Relaxed surfaces of LiRbK2Ge3Si (Pmn21)

Miller indices refer to the conventional cell with roughly a = 6.6 Å, b = 6.2 Å, c = 12.2 Å. A slab's termination, or an adsorbate's site, needn't be the most stable one. Unless it was free, the lattice is the bulk crystal's, which may come from another functional.

A (001) slab (6 Ge, 4 K, 2 Li, 2 Rb and 2 Si atoms), relaxed in r2SCAN with the first 4 atoms held:
16
Lattice="6.2534 0 0 0 6.8232 0 0 0 27.8027" pbc="T T F"
Si 4.203 0 12.256
K 5.273 3.412 13.71
K 0.971 0 14.093
Ge 2.077 3.412 15.449
K 0.804 0 8.18
Ge 4.095 0 9.7
Rb 2.839 3.412 10.823
Ge 5.839 1.335 10.988
Ge 5.839 5.489 10.988
Li 1.885 0 11.12
Li 4.377 3.412 16.691
Ge 0.423 2.076 16.844
Ge 0.423 4.747 16.844
Rb 3.417 0 16.993
Si 2.135 3.412 18.008
K 5.449 3.412 19.624

A (102) slab (18 Ge, 12 K, 6 Li, 6 Rb and 6 Si atoms), relaxed in r2SCAN with the first 28 atoms held:
48
Lattice="6.2534 0 0 0 17.859 0 0 0 31.5973" pbc="T T F"
K 0.98 7.196 12.351
Rb 2.667 2.604 12.503
Li 4.332 11.534 12.503
K 0.971 15.879 12.644
Si 2.05 10.741 13.441
Ge 0.374 12.533 13.352
Ge 4.177 6.075 13.68
Ge 5.88 4.206 13.86
K 5.273 0.874 14.552
Li 1.921 5.211 14.703
Rb 3.586 14.14 14.704
K 5.282 9.557 14.844
Si 4.203 4.419 15.642
Ge 5.88 6.211 15.553
Ge 2.077 17.611 15.881
Ge 0.374 15.742 16.061
K 0.98 12.41 16.753
Rb 2.667 7.817 16.905
Li 4.332 16.747 16.904
K 0.971 3.234 17.045
Si 2.05 15.955 17.843
Ge 0.374 17.747 17.754
Ge 4.177 11.289 18.081
Ge 5.88 9.42 18.262
K 5.273 6.088 18.954
Rb 3.586 1.495 19.106
Li 1.921 10.425 19.105
K 5.282 14.77 19.246
K 0.864 1.795 8.195
Ge 4.117 0.937 9.489
Ge 5.691 16.83 9.451
Li 2.027 17.282 10.031
K 5.225 13.548 10.127
Ge 5.961 0.965 11.22
Si 4.238 17.102 11.435
Ge 2.1 12.465 11.545
Ge 0.442 10.548 11.608
Ge 5.848 11.409 20.036
Si 4.186 9.604 20.053
Ge 2.154 5.13 20.466
Ge 0.537 3.206 20.596
Rb 2.725 12.761 21.219
Li 4.477 4.128 21.316
K 0.912 8.42 21.281
Si 2.238 3.387 22.347
Ge 0.506 5.139 22.43
K 5.632 1.987 23.445
Rb 3.631 6.468 23.468

A (102) slab (18 Ge, 12 K, 6 Li, 6 Rb and 6 Si atoms), relaxed in r2SCAN with the first 28 atoms held:
48
Lattice="6.2534 0 0 0 17.859 0 0 0 31.5973" pbc="T T F"
K 0.98 7.196 12.351
Rb 2.667 2.604 12.503
Li 4.332 11.534 12.503
K 0.971 15.879 12.644
Si 2.05 10.741 13.441
Ge 0.374 12.533 13.352
Ge 4.177 6.075 13.68
Ge 5.88 4.206 13.86
K 5.273 0.874 14.552
Li 1.921 5.211 14.703
Rb 3.586 14.14 14.704
K 5.282 9.557 14.844
Si 4.203 4.419 15.642
Ge 5.88 6.211 15.553
Ge 2.077 17.611 15.881
Ge 0.374 15.742 16.061
K 0.98 12.41 16.753
Rb 2.667 7.817 16.905
Li 4.332 16.747 16.904
K 0.971 3.234 17.045
Si 2.05 15.955 17.843
Ge 0.374 17.747 17.754
Ge 4.177 11.289 18.081
Ge 5.88 9.42 18.262
K 5.273 6.088 18.954
Rb 3.586 1.495 19.106
Li 1.921 10.425 19.105
K 5.282 14.77 19.246
K 0.882 1.817 8.22
Ge 5.694 16.825 9.435
Ge 4.12 0.941 9.48
Li 2.077 17.178 9.933
K 5.233 13.537 10.117
Ge 5.95 0.962 11.214
Si 4.245 17.083 11.42
Ge 2.093 12.465 11.531
Ge 0.453 10.544 11.594
Si 4.184 9.6 20.045
Ge 5.849 11.404 20.035
Ge 2.152 5.128 20.476
Ge 0.53 3.205 20.586
Li 4.473 4.135 21.325
K 0.897 8.407 21.295
Rb 2.741 12.687 21.312
Si 2.233 3.366 22.338
Ge 0.503 5.121 22.439
K 5.62 1.96 23.417
Rb 3.617 6.448 23.516
